Relaxed structures: P63mc AlN(11-20) on Cm AlGa3N4(010) [wurtzite (11-20)]

2 cells of AlN(11-20) on 1 of AlGa3N4(010), with [1-100] along [001]; the film is strained by +3.3% and +1.9% in the plane and −1.1% along its normal. The learned potential PET-MAD placed the film on the substrate, for up to three pairs of terminations. DFT then relaxed up to 6 Å on each side of the interface, with the rest of the substrate held and the rest of the film rigid, and the same atoms of each slab alone.

The strained slab of P63mc AlN(11-20) alone (48 Al and 48 N atoms), relaxed in r2SCAN+rVV10:
96
Lattice="5.4754 0 0 0.0009 10.2742 0 0 0 30.24" pbc="T T F"
N 0.961 0.739 6.737
N 2.707 3.308 6.737
N 0.961 5.876 6.737
N 2.707 8.445 6.737
Al 1.102 2.515 6.899
Al 2.565 5.083 6.898
Al 1.103 7.652 6.899
Al 2.566 10.22 6.898
Al 5.468 0.061 8.167
N 3.675 0.692 8.204
Al 3.675 2.629 8.167
N 5.468 3.261 8.204
Al 5.468 5.198 8.167
N 3.675 5.829 8.204
Al 3.676 7.766 8.167
N 5.468 8.398 8.204
Al 2.739 0.049 9.768
N 0.926 0.676 9.754
Al 0.929 2.617 9.768
N 2.742 3.245 9.754
Al 2.739 5.186 9.768
N 0.927 5.813 9.754
Al 0.93 7.754 9.768
N 2.742 8.382 9.754
Al 0.004 0.048 11.284
N 3.674 0.681 11.287
Al 3.665 2.617 11.284
N 5.471 3.249 11.288
Al 0.004 5.185 11.284
N 3.674 5.818 11.287
Al 3.665 7.754 11.284
N 5.471 8.386 11.288
Al 2.742 0.049 12.819
N 0.934 0.678 12.819
Al 0.927 2.616 12.82
N 2.735 3.248 12.82
Al 2.743 5.186 12.819
N 0.934 5.815 12.819
Al 0.928 7.753 12.82
N 2.736 8.385 12.82
Al 0.004 0.049 14.353
N 3.672 0.678 14.353
Al 3.665 2.616 14.353
N 5.473 3.248 14.353
Al 0.005 5.186 14.353
N 3.672 5.815 14.353
Al 3.666 7.753 14.353
N 5.473 8.385 14.353
Al 2.742 0.049 15.886
N 0.934 0.678 15.887
Al 0.927 2.616 15.887
N 2.735 3.248 15.887
Al 2.743 5.186 15.886
N 0.934 5.815 15.887
Al 0.928 7.753 15.887
N 2.736 8.385 15.887
Al 0.004 0.049 17.42
N 3.672 0.678 17.42
Al 3.665 2.616 17.421
N 5.473 3.248 17.421
Al 0.005 5.186 17.42
N 3.672 5.815 17.42
Al 3.666 7.753 17.421
N 5.473 8.385 17.421
Al 0.928 2.616 18.95
Al 0.929 7.753 18.95
Al 2.74 0.048 18.95
N 0.936 0.68 18.952
N 2.732 3.249 18.951
Al 2.741 5.185 18.95
N 0.936 5.818 18.952
N 2.733 8.386 18.951
Al 0 0.049 20.464
N 3.663 0.679 20.482
Al 3.667 2.619 20.464
N 0.005 3.245 20.482
Al 0 5.186 20.464
N 3.664 5.816 20.482
Al 3.668 7.756 20.464
N 0.005 8.382 20.482
N 0.937 0.693 22.034
N 2.73 3.261 22.034
N 0.938 5.83 22.034
N 2.73 8.399 22.034
Al 2.728 0.061 22.066
Al 0.94 2.63 22.067
Al 2.728 5.198 22.066
Al 0.94 7.767 22.067
Al 3.844 2.515 23.331
Al 5.297 5.083 23.33
Al 3.845 7.652 23.331
Al 5.298 10.221 23.33
N 3.696 0.743 23.49
N 5.445 3.312 23.491
N 3.697 5.88 23.49
N 5.445 8.449 23.491
